Relaxed structures from a DFT study of these cases:
- Cl on S's site with added H near the interface of amorphous HfO2 on monolayer MoS2
- Cl on S's site near the interface of amorphous HfO2 on monolayer MoS2

They can include metastable forms and reference structures, such as a clean host or a free molecule. Learned potentials proposed many of the starting structures, and made any amorphous part.

A periodic cell (H9Hf46Mo16O96S32, charge -1), relaxed in r2SCAN+rVV10:
199
Lattice="12.6898 0 0 0 10.9897 0 0 0 19.6023" pbc="T T T"
S 1.537 1.446 1.51
S 7.841 1.442 1.48
S 11.053 1.449 1.491
S 4.68 1.456 1.533
S 6.259 4.19 1.519
S 9.456 4.168 1.488
S 12.644 4.178 1.496
S 1.541 6.933 1.506
S 7.841 6.937 1.494
S 11.044 6.917 1.457
S 3.129 9.7 1.519
S 6.27 9.695 1.538
S 9.458 9.701 1.474
S 12.656 9.687 1.461
S 3.113 4.195 1.557
S 4.67 6.964 1.566
Mo 9.451 0.526 3.025
Mo 12.628 0.515 3.042
Mo 7.866 3.274 3.047
Mo 9.446 6.014 3.021
Mo 12.63 6.018 3.04
Mo 1.53 8.767 3.049
Mo 11.052 8.765 3.001
Mo 3.102 0.533 3.088
Mo 6.277 0.534 3.077
Mo 1.518 3.27 3.087
Mo 4.697 3.278 3.103
Mo 11.043 3.277 3.055
Mo 3.104 6.027 3.104
Mo 6.277 6.026 3.074
Mo 4.697 8.784 3.104
Mo 7.875 8.773 3.052
S 1.484 1.424 4.617
S 7.887 1.439 4.59
S 11.018 1.429 4.601
S 6.305 4.196 4.631
S 9.452 4.198 4.604
S 12.611 4.205 4.619
S 1.502 6.945 4.628
S 7.885 6.941 4.606
S 11.019 6.938 4.556
S 3.09 9.686 4.644
S 6.308 9.691 4.647
S 9.482 9.673 4.575
S 12.624 9.662 4.573
S 4.694 1.442 4.655
S 3.106 4.19 4.665
S 4.707 6.942 4.654
H 11.296 7.341 6.929
H 7.392 2.333 7.108
H 8.314 0.451 7.195
O 2.457 1.924 7.204
O 11.849 10.546 7.246
O 12.201 2.565 7.266
O 9.154 10.98 7.33
H 6.275 5.431 7.352
O 12.154 7.439 7.363
O 6.603 6.323 7.544
O 3.548 6.712 7.491
Hf 10.856 1.218 7.636
O 5.141 3.946 7.623
O 1.546 4.749 7.572
H 8.557 2.632 7.657
O 4.228 9.708 7.836
O 9.476 2.793 8.046
O 1.819 9.661 7.973
Hf 3.503 4.862 8.184
Hf 2.957 0.374 8.303
O 4.972 1 8.284
Hf 1.109 2.827 8.332
O 11.044 4.996 8.399
O 7.499 9.015 8.431
Hf 12.557 9.211 8.43
Hf 6.179 2.583 8.574
Hf 0.091 5.795 8.59
Hf 3.202 8.161 8.707
Hf 5.882 10.166 8.885
O 1.259 7.457 9.131
O 7.388 0.643 9.243
Hf 7.149 7.1 9.218
O 0.987 1.079 9.288
O 9.008 6.353 9.398
O 10.608 8.769 9.362
Hf 9.065 10.084 9.362
O 10.588 0.584 9.521
O 3.02 3.241 9.5
O 7.412 4.211 9.453
Hf 9.549 4.314 9.533
O 5.234 8.069 9.609
O 0.696 4.231 9.996
O 3.531 5.691 10.048
O 3.074 0.085 10.314
O 12.109 6.512 10.447
O 0.37 9.654 10.378
O 5.824 2.506 10.582
O 11.116 3.153 10.558
O 8.365 8.523 10.799
O 5.702 10.559 10.809
Hf 10.118 7.292 10.904
O 3.012 8.239 10.876
O 6.481 6.178 10.992
O 8.521 2.635 11.07
Hf 1.083 0.469 11.196
Hf 0.813 7.875 11.216
Hf 10.264 1.546 11.321
Hf 2.718 4.042 11.319
O 8.828 10.911 11.276
Hf 7.041 1.065 11.382
O 10.178 5.288 11.375
Hf 4.583 6.83 11.372
Hf 6.781 4.13 11.467
Hf 12.107 4.663 11.631
Hf 3.954 10.089 11.843
O 1.706 2.302 12.04
O 1.413 5.553 11.964
O 4.756 4.492 12.127
O 11.54 8.229 12.108
O 11.997 0.748 12.24
O 5.246 8.541 12.451
O 1.992 10.236 12.512
Hf 8.185 9.294 12.72
O 6.738 2.448 13.029
O 8.09 4.684 13.003
O 9.189 7.381 12.954
O 4.424 0.505 13.101
O 1.395 7.903 13.089
O 3.68 6.606 13.243
O 7.085 10.897 13.152
O 9.751 1.673 13.308
O 12.243 3.584 13.356
O 9.875 9.823 13.509
O 2.7 4.037 13.596
O 12.117 6.157 13.67
Hf 1.708 6.083 14.012
Hf 10.973 7.942 14.033
Hf 1.258 2.596 14.111
Hf 11.11 0.343 14.153
Hf 8.458 3.016 14.235
O 5.949 5.994 14.181
Hf 5.013 7.825 14.344
Hf 5.819 0.883 14.412
Hf 4.55 4.512 14.38
Hf 7.992 6.28 14.367
O 7.163 8.333 14.398
Hf 1.532 9.46 14.409
O 12.176 9.569 14.564
O 1.634 0.544 14.665
O 3.49 9.101 14.847
O 4.719 2.536 15.063
O 9.935 6.195 15.122
Hf 11.492 4.783 15.178
O 12.379 1.768 15.336
O 0.862 4.551 15.306
O 10.112 3.28 15.445
O 1.317 7.528 15.421
O 7.469 1.789 15.506
O 7.758 4.528 15.482
O 3.314 5.725 15.509
O 5.67 10.263 15.628
O 10.114 0.54 15.824
O 9.839 8.733 15.889
O 2.209 2.605 16.076
O 11.924 6.54 16.444
O 5.191 7.789 16.377
O 7.79 6.925 16.464
O 5.238 4.505 16.569
Hf 7.047 8.897 16.593
Hf 1.229 0.731 16.71
O 1.58 9.683 16.665
Hf 3.842 9.512 16.853
Hf 11.166 2.093 17.029
Hf 4.186 2.489 17.038
Hf 10.101 7.126 17.101
O 11.775 4.083 17.155
O 8.02 10.539 17.182
O 3.299 0.54 17.259
Hf 1.173 3.991 17.276
Hf 7.146 5.066 17.301
Hf 0.76 7.729 17.271
O 12.017 0.133 17.403
Hf 3.748 5.981 17.444
Hf 10.199 10.194 17.376
Hf 7.7 1.567 17.469
O 3.01 7.912 17.807
O 5.749 1.585 17.854
O 1.564 5.921 17.868
O 11.531 8.484 17.936
O 0.503 2.221 18.002
O 3.196 3.992 18.038
O 7.785 3.442 18.126
O 5.596 9.461 18.135
O 9.696 1.286 18.196
O 9.115 5.662 18.21
O 8.862 8.504 18.253
O 5.621 6.062 18.504
H 5.793 10.332 18.512
H 9.492 4.88 18.63
H 5.779 6.843 19.048
H 8.713 8.296 19.181

A periodic cell (H9Hf46Mo16O96S32, charge +1), relaxed in HSE06+D3(BJ):
199
Lattice="12.6898 0 0 0 10.9897 0 0 0 19.6023" pbc="T T T"
S 1.285 1.435 1.504
S 4.462 1.445 1.501
S 7.63 1.442 1.501
S 10.81 1.449 1.529
S 2.874 4.189 1.517
S 6.045 4.183 1.504
S 9.232 4.173 1.516
S 12.393 4.18 1.499
S 1.294 6.932 1.488
S 4.448 6.949 1.522
S 7.628 6.934 1.494
S 10.809 6.921 1.48
S 2.89 9.688 1.486
S 6.044 9.693 1.523
S 9.22 9.709 1.512
S 12.403 9.692 1.471
Mo 2.881 0.521 3.032
Mo 6.047 0.529 3.048
Mo 9.212 0.535 3.048
Mo 12.388 0.506 3.043
Mo 1.288 3.277 3.042
Mo 4.463 3.273 3.043
Mo 7.632 3.273 3.038
Mo 2.875 6.024 3.044
Mo 6.046 6.021 3.036
Mo 9.216 6.02 3.027
Mo 12.399 6.018 3.026
Mo 1.296 8.767 3.014
Mo 4.461 8.774 3.048
Mo 7.628 8.762 3.032
Mo 10.824 8.76 3.005
Mo 10.816 3.28 3.063
S 1.279 1.426 4.539
S 10.801 6.936 4.545
S 9.23 9.655 4.532
S 12.404 9.651 4.543
S 4.46 1.44 4.578
S 7.624 1.449 4.585
S 10.794 1.433 4.592
S 2.883 4.196 4.582
S 6.049 4.194 4.574
S 9.214 4.2 4.582
S 12.405 4.208 4.583
S 1.291 6.943 4.567
S 4.465 6.938 4.58
S 7.633 6.937 4.568
S 2.868 9.68 4.572
S 6.053 9.681 4.588
H 2.151 1.931 6.328
H 9.046 10.114 6.673
H 11.321 7.452 6.884
H 9.046 3.412 7.146
O 2.495 2.097 7.217
O 11.914 10.675 7.248
O 12.166 7.531 7.336
O 12.111 2.551 7.388
H 6.309 5.428 7.439
O 9.171 10.779 7.354
Hf 10.731 1.198 7.541
O 6.734 6.289 7.56
O 1.577 4.74 7.66
O 3.619 6.614 7.655
O 5.317 3.869 7.813
O 8.989 2.812 7.903
O 4.296 9.816 7.875
O 1.916 9.811 7.984
O 5.15 1.089 8.29
Hf 3.594 4.732 8.297
Hf 3.118 0.493 8.413
O 11.036 5.001 8.354
Hf 12.652 9.306 8.401
Hf 0.967 2.922 8.528
O 7.571 8.983 8.495
Hf 0.093 5.868 8.568
Hf 3.247 8.224 8.646
Hf 6.595 2.595 8.677
Hf 5.991 10.213 8.873
O 1.281 7.552 9.057
O 7.497 0.671 9.25
O 1.113 1.107 9.314
Hf 7.217 7.047 9.262
O 10.483 0.717 9.436
O 9.116 6.416 9.44
O 10.722 8.842 9.398
Hf 9.12 10.056 9.406
O 2.947 3.158 9.564
O 7.506 4.354 9.567
Hf 9.633 4.396 9.622
O 5.302 8.072 9.571
O 0.553 4.298 9.938
O 3.721 5.49 10.187
O 3.197 0.142 10.359
O 0.437 9.725 10.354
O 5.968 2.526 10.54
O 12.22 6.56 10.461
O 11.139 3.188 10.605
O 3.064 8.256 10.755
O 5.806 10.556 10.802
Hf 10.232 7.347 10.943
O 8.472 8.534 10.855
O 8.577 2.631 11.036
O 6.502 6.196 11.07
Hf 1.181 0.493 11.226
Hf 0.879 7.969 11.187
Hf 10.328 1.558 11.334
Hf 4.629 6.952 11.294
O 8.897 10.922 11.312
Hf 7.128 1.053 11.443
O 10.275 5.342 11.383
Hf 2.99 3.948 11.49
Hf 6.875 4.143 11.574
Hf 12.206 4.689 11.703
Hf 4.076 10.166 11.911
O 1.544 5.349 11.997
O 1.828 2.268 12.103
O 11.655 8.265 12.13
O 12.07 0.748 12.204
O 4.922 4.213 12.305
O 5.248 8.565 12.491
O 2.086 10.194 12.484
Hf 8.292 9.283 12.773
O 8.227 4.662 13.046
O 9.306 7.386 12.995
O 1.528 7.845 13.033
O 4.569 0.611 13.075
O 6.894 2.413 13.056
O 3.787 6.517 13.13
O 7.159 10.859 13.182
O 9.843 1.677 13.309
O 12.336 3.546 13.384
O 9.981 9.817 13.535
O 12.207 6.113 13.625
O 2.837 3.981 13.696
Hf 1.835 6.044 13.991
Hf 11.214 0.339 14.148
Hf 11.084 7.932 14.062
Hf 1.357 2.569 14.156
O 6.063 5.931 14.191
Hf 8.579 3.006 14.298
Hf 5.055 7.709 14.34
Hf 8.096 6.274 14.408
O 7.215 8.298 14.393
Hf 1.631 9.416 14.393
Hf 5.947 0.876 14.466
Hf 4.69 4.441 14.463
O 12.288 9.571 14.537
O 1.73 0.506 14.665
O 3.597 9.079 14.822
O 10.042 6.165 15.138
O 4.835 2.479 15.158
Hf 11.608 4.763 15.183
O 0.981 4.535 15.318
O 12.484 1.734 15.356
O 1.388 7.506 15.373
O 7.569 1.774 15.549
O 10.23 3.259 15.466
O 7.854 4.521 15.52
O 3.489 5.82 15.464
O 5.745 10.289 15.673
O 10.229 0.518 15.821
O 10 8.691 15.883
O 2.297 2.559 16.109
O 12.034 6.51 16.424
O 5.276 7.789 16.36
O 7.885 6.928 16.483
O 5.326 4.498 16.602
Hf 7.103 8.888 16.586
O 1.682 9.645 16.634
Hf 1.315 0.69 16.716
Hf 3.928 9.484 16.841
Hf 11.269 2.064 17.043
Hf 4.269 2.418 17.111
Hf 10.227 7.097 17.117
O 11.881 4.054 17.16
Hf 0.87 7.696 17.249
O 8.12 10.503 17.168
O 3.373 0.501 17.302
Hf 1.265 3.954 17.291
Hf 7.241 5.058 17.336
O 12.113 0.102 17.419
Hf 3.842 5.961 17.445
Hf 10.305 10.165 17.358
Hf 7.789 1.533 17.519
O 1.677 5.891 17.847
O 3.098 7.888 17.795
O 5.841 1.541 17.928
O 11.672 8.432 17.937
O 0.588 2.186 18.011
O 3.289 3.968 18.041
O 7.855 3.419 18.144
O 5.681 9.427 18.137
O 9.784 1.253 18.195
O 9.212 5.639 18.221
O 9.036 8.498 18.265
O 5.702 6.077 18.517
H 5.864 10.302 18.5
H 9.584 4.851 18.621
H 5.864 6.876 19.024
H 8.921 8.348 19.203

A periodic cell (H9Hf46Mo16O96S32, charge +1), relaxed in HSE06+D3(BJ):
199
Lattice="12.6898 0 0 0 10.9897 0 0 0 19.6023" pbc="T T T"
S 4.48 1.419 1.549
S 7.657 1.416 1.529
S 9.267 4.147 1.544
S 12.433 4.149 1.547
S 6.069 4.158 1.536
S 1.327 6.904 1.533
S 7.656 6.91 1.521
S 10.846 6.895 1.513
S 2.915 9.669 1.536
S 9.255 9.681 1.541
S 12.443 9.668 1.515
S 1.319 1.413 1.552
S 10.85 1.424 1.565
S 2.897 4.157 1.566
S 4.471 6.924 1.562
S 6.07 9.668 1.554
Mo 10.856 8.735 3.039
Mo 2.898 0.499 3.09
Mo 6.078 0.504 3.082
Mo 9.243 0.509 3.075
Mo 12.429 0.487 3.087
Mo 1.319 3.24 3.102
Mo 7.663 3.249 3.065
Mo 4.493 3.251 3.087
Mo 10.846 3.254 3.099
Mo 2.903 5.994 3.09
Mo 6.077 5.997 3.067
Mo 9.247 5.995 3.053
Mo 12.43 5.991 3.067
Mo 1.327 8.737 3.061
Mo 7.658 8.738 3.061
Mo 4.491 8.751 3.087
S 1.307 1.398 4.623
S 4.489 1.417 4.615
S 7.659 1.426 4.611
S 10.822 1.405 4.627
S 2.916 4.165 4.634
S 6.087 4.173 4.606
S 9.241 4.177 4.611
S 12.428 4.182 4.626
S 1.319 6.913 4.613
S 4.5 6.912 4.615
S 7.667 6.913 4.594
S 10.826 6.91 4.576
S 9.26 9.632 4.563
S 12.434 9.625 4.584
S 2.899 9.651 4.617
S 6.087 9.657 4.622
H 9.029 10.157 6.679
H 5.106 1.284 6.98
H 11.219 7.274 6.984
H 9.1 3.439 7.166
O 2.52 1.914 7.307
O 11.901 10.612 7.298
O 12.11 2.551 7.352
H 6.33 5.453 7.372
O 12.085 7.419 7.377
O 9.16 10.804 7.376
O 6.771 6.298 7.527
Hf 10.774 1.169 7.559
O 1.637 4.722 7.634
O 3.676 6.57 7.628
O 5.736 1.076 7.678
O 5.386 3.827 7.839
O 1.78 9.582 7.839
O 8.987 2.852 7.928
O 4.213 9.909 7.956
Hf 2.688 0.289 8.348
Hf 3.65 4.692 8.316
O 11.02 4.965 8.343
Hf 1.073 2.863 8.37
Hf 12.528 9.172 8.425
O 7.569 8.964 8.49
Hf 0.114 5.772 8.584
Hf 3.245 8.151 8.619
Hf 6.809 2.692 8.658
Hf 6.019 10.201 8.76
O 1.31 7.434 9.073
O 7.492 0.658 9.287
O 0.937 1.06 9.292
Hf 7.222 6.997 9.267
O 9.151 6.457 9.439
O 10.684 8.841 9.426
Hf 9.088 10.071 9.429
O 10.461 0.712 9.454
O 5.304 8.041 9.515
O 2.946 3.218 9.607
Hf 9.651 4.433 9.643
O 7.52 4.481 9.564
O 0.545 4.222 9.907
O 3.741 5.53 10.181
O 3.09 0.187 10.303
O 0.466 9.661 10.328
O 5.971 2.551 10.442
O 12.187 6.54 10.441
O 11.099 3.202 10.632
O 3.065 8.284 10.724
O 5.708 10.599 10.663
O 8.448 8.546 10.868
O 8.524 2.643 10.951
Hf 10.218 7.355 10.978
O 6.495 6.217 11.101
Hf 1.118 0.509 11.232
Hf 0.889 7.904 11.184
Hf 10.277 1.572 11.331
Hf 4.631 6.992 11.292
O 8.854 10.939 11.329
Hf 7.051 1.044 11.402
O 10.269 5.354 11.415
Hf 2.96 3.989 11.481
Hf 6.843 4.149 11.574
Hf 12.206 4.675 11.673
Hf 4.022 10.211 11.829
O 1.519 5.427 11.958
O 1.782 2.289 12.097
O 11.665 8.257 12.134
O 12.015 0.745 12.194
O 4.902 4.207 12.303
O 5.207 8.627 12.468
O 2.067 10.246 12.483
Hf 8.278 9.306 12.777
O 4.583 0.665 12.966
O 6.886 2.423 13.011
O 8.192 4.678 13.036
O 9.299 7.406 13.004
O 1.548 7.883 13.03
O 3.787 6.534 13.126
O 7.099 10.855 13.143
O 9.809 1.708 13.3
O 12.326 3.578 13.381
O 9.971 9.837 13.529
O 2.791 4.028 13.683
O 12.215 6.148 13.651
Hf 1.802 6.076 13.995
Hf 11.079 7.953 14.073
Hf 11.185 0.366 14.151
Hf 1.337 2.597 14.157
O 6.037 5.97 14.197
Hf 8.55 3.029 14.295
Hf 5.04 7.764 14.325
Hf 5.906 0.902 14.428
Hf 8.072 6.297 14.406
O 7.195 8.323 14.384
Hf 1.615 9.451 14.389
Hf 4.654 4.488 14.456
O 12.271 9.605 14.534
O 1.718 0.538 14.666
O 3.569 9.106 14.83
O 4.796 2.505 15.126
O 10.021 6.186 15.138
Hf 11.586 4.788 15.186
O 12.459 1.757 15.349
O 0.955 4.561 15.328
O 1.353 7.54 15.37
O 7.526 1.789 15.519
O 10.203 3.281 15.457
O 7.828 4.546 15.512
O 3.445 5.845 15.468
O 5.719 10.314 15.642
O 10.193 0.546 15.816
O 9.984 8.715 15.88
O 2.272 2.588 16.11
O 12.006 6.535 16.432
O 5.251 7.821 16.351
O 7.863 6.955 16.476
O 5.297 4.519 16.585
Hf 7.073 8.915 16.583
O 1.657 9.674 16.636
Hf 1.293 0.718 16.717
Hf 3.9 9.51 16.843
Hf 11.242 2.086 17.042
Hf 4.246 2.451 17.093
Hf 10.198 7.123 17.121
O 11.851 4.076 17.159
O 8.093 10.528 17.152
O 3.351 0.53 17.294
Hf 1.238 3.98 17.297
Hf 7.216 5.082 17.331
Hf 0.842 7.724 17.25
O 12.084 0.127 17.408
Hf 3.81 5.985 17.445
Hf 10.277 10.191 17.358
Hf 7.761 1.555 17.495
O 1.649 5.919 17.849
O 3.072 7.913 17.793
O 5.818 1.569 17.908
O 11.643 8.459 17.939
O 0.56 2.208 18.009
O 3.265 3.994 18.037
O 7.834 3.439 18.123
O 5.654 9.471 18.127
O 9.755 1.274 18.189
O 9.177 5.667 18.224
O 9.006 8.529 18.262
O 5.675 6.084 18.511
H 5.833 10.347 18.49
H 9.546 4.886 18.642
H 5.835 6.841 19.079
H 8.896 8.398 19.205

A periodic cell (H9Hf46Mo16O96S32, net moment 1 μB), relaxed in HSE06+D3(BJ):
199
Lattice="12.6898 0 0 0 10.9897 0 0 0 19.6023" pbc="T T T"
S 1.292 1.4 1.548
S 10.838 1.424 1.535
S 1.289 6.885 1.532
S 7.613 6.893 1.538
S 10.804 6.865 1.514
S 9.212 9.631 1.52
S 12.408 9.648 1.507
S 2.881 9.655 1.542
S 4.451 1.399 1.569
S 7.612 1.404 1.588
S 2.862 4.138 1.57
S 6.037 4.137 1.562
S 9.208 4.128 1.573
S 12.392 4.133 1.55
S 4.435 6.911 1.57
S 6.027 9.664 1.584
Mo 9.256 0.47 3.009
Mo 10.82 8.708 3.029
Mo 2.855 0.485 3.098
Mo 6.019 0.49 3.132
Mo 12.399 0.475 3.074
Mo 1.28 3.223 3.104
Mo 4.447 3.234 3.102
Mo 7.609 3.243 3.122
Mo 10.805 3.242 3.106
Mo 2.863 5.977 3.091
Mo 6.033 5.986 3.083
Mo 9.207 5.98 3.07
Mo 12.393 5.974 3.068
Mo 1.289 8.72 3.058
Mo 4.447 8.735 3.102
Mo 7.611 8.721 3.078
S 9.232 9.626 4.546
S 1.259 1.382 4.626
S 4.416 1.403 4.643
S 10.782 1.384 4.61
S 2.867 4.152 4.641
S 6.022 4.181 4.63
S 9.219 4.172 4.634
S 12.392 4.166 4.629
S 1.28 6.899 4.613
S 4.449 6.896 4.627
S 7.626 6.9 4.613
S 10.796 6.899 4.582
S 2.847 9.634 4.627
S 6.042 9.625 4.647
S 12.393 9.614 4.572
S 7.5 1.472 4.789
H 6.591 1.94 5.722
H 9.049 10.125 6.667
H 11.284 7.441 6.937
H 9.016 3.425 7.148
O 2.482 2.037 7.22
O 12.059 2.578 7.339
O 11.89 10.668 7.26
O 9.143 10.794 7.35
O 12.145 7.524 7.354
Hf 10.723 1.199 7.536
H 6.299 5.435 7.463
O 1.595 4.773 7.622
O 6.724 6.3 7.57
O 3.632 6.627 7.654
O 5.329 3.887 7.809
O 4.3 9.811 7.827
O 8.939 2.821 7.9
O 1.898 9.791 7.958
Hf 3.087 0.526 8.318
O 5.172 1.101 8.251
Hf 1.039 2.865 8.334
Hf 3.595 4.738 8.295
O 11.003 5.016 8.341
Hf 12.652 9.297 8.399
O 7.555 8.995 8.491
Hf 0.095 5.831 8.567
Hf 3.242 8.239 8.632
Hf 6.589 2.605 8.687
Hf 5.971 10.23 8.852
O 1.281 7.532 9.057
O 7.492 0.683 9.254
O 1.056 1.126 9.299
Hf 7.201 7.066 9.27
O 10.459 0.724 9.434
O 9.099 6.434 9.442
O 10.704 8.85 9.405
Hf 9.101 10.066 9.404
O 2.959 3.215 9.589
O 7.487 4.382 9.579
Hf 9.615 4.412 9.613
O 5.293 8.096 9.575
O 0.547 4.261 9.881
O 3.721 5.536 10.183
O 3.17 0.177 10.322
O 0.438 9.72 10.351
O 5.949 2.54 10.544
O 12.208 6.553 10.452
O 11.104 3.199 10.592
O 3.054 8.29 10.75
O 5.791 10.576 10.784
Hf 10.223 7.356 10.937
O 8.455 8.544 10.855
O 8.552 2.638 11.033
O 6.489 6.223 11.085
Hf 1.175 0.526 11.19
Hf 0.877 7.959 11.175
Hf 10.31 1.567 11.322
Hf 4.616 6.985 11.295
O 8.879 10.931 11.314
Hf 7.108 1.064 11.44
O 10.271 5.351 11.376
Hf 2.973 3.983 11.469
Hf 6.856 4.16 11.574
Hf 12.21 4.675 11.634
Hf 4.045 10.203 11.865
O 1.526 5.395 11.969
O 1.813 2.294 12.102
O 11.65 8.267 12.123
O 12.055 0.769 12.192
O 4.906 4.234 12.308
O 5.22 8.605 12.493
O 2.078 10.239 12.483
Hf 8.285 9.303 12.768
O 8.21 4.684 13.045
O 9.297 7.404 12.994
O 1.531 7.877 13.025
O 4.566 0.634 13.05
O 6.88 2.431 13.055
O 3.779 6.538 13.138
O 7.15 10.877 13.185
O 9.829 1.698 13.302
O 12.333 3.586 13.367
O 9.978 9.838 13.522
O 2.808 4.022 13.692
O 12.217 6.157 13.654
Hf 1.807 6.07 13.983
Hf 11.208 0.362 14.131
Hf 1.343 2.598 14.142
Hf 11.079 7.951 14.054
O 6.048 5.962 14.201
Hf 8.565 3.025 14.29
Hf 5.043 7.747 14.335
Hf 8.082 6.296 14.406
O 7.205 8.322 14.392
Hf 1.625 9.448 14.38
Hf 5.925 0.9 14.453
Hf 4.664 4.477 14.454
O 12.28 9.595 14.529
O 1.723 0.534 14.667
O 3.578 9.099 14.838
O 4.816 2.509 15.146
O 10.03 6.187 15.136
Hf 11.598 4.789 15.173
O 12.47 1.76 15.342
O 0.964 4.56 15.32
O 1.37 7.535 15.37
O 7.552 1.799 15.544
O 10.218 3.282 15.455
O 7.845 4.544 15.519
O 3.461 5.841 15.473
O 5.729 10.312 15.669
O 10.216 0.539 15.805
O 9.989 8.712 15.873
O 2.284 2.587 16.106
O 12.019 6.526 16.439
O 5.263 7.816 16.363
O 7.873 6.951 16.481
O 5.311 4.521 16.6
Hf 7.087 8.912 16.587
O 1.668 9.672 16.638
Hf 1.304 0.717 16.71
Hf 3.913 9.509 16.846
Hf 11.255 2.086 17.031
Hf 4.254 2.451 17.102
Hf 10.211 7.12 17.114
O 11.864 4.074 17.154
Hf 0.854 7.722 17.244
O 8.104 10.53 17.158
O 3.36 0.529 17.299
Hf 1.249 3.979 17.288
Hf 7.227 5.081 17.333
Hf 10.29 10.19 17.341
O 12.098 0.128 17.407
Hf 3.824 5.985 17.447
Hf 7.771 1.559 17.51
O 1.661 5.917 17.848
O 3.083 7.912 17.799
O 5.824 1.569 17.92
O 11.653 8.462 17.93
O 0.574 2.209 18.005
O 3.273 3.993 18.043
O 7.841 3.442 18.14
O 5.668 9.458 18.143
O 9.768 1.279 18.181
O 9.195 5.664 18.225
O 9.016 8.525 18.251
O 5.687 6.087 18.524
H 5.849 10.332 18.508
H 9.565 4.878 18.632
H 5.849 6.859 19.07
H 8.918 8.43 19.2
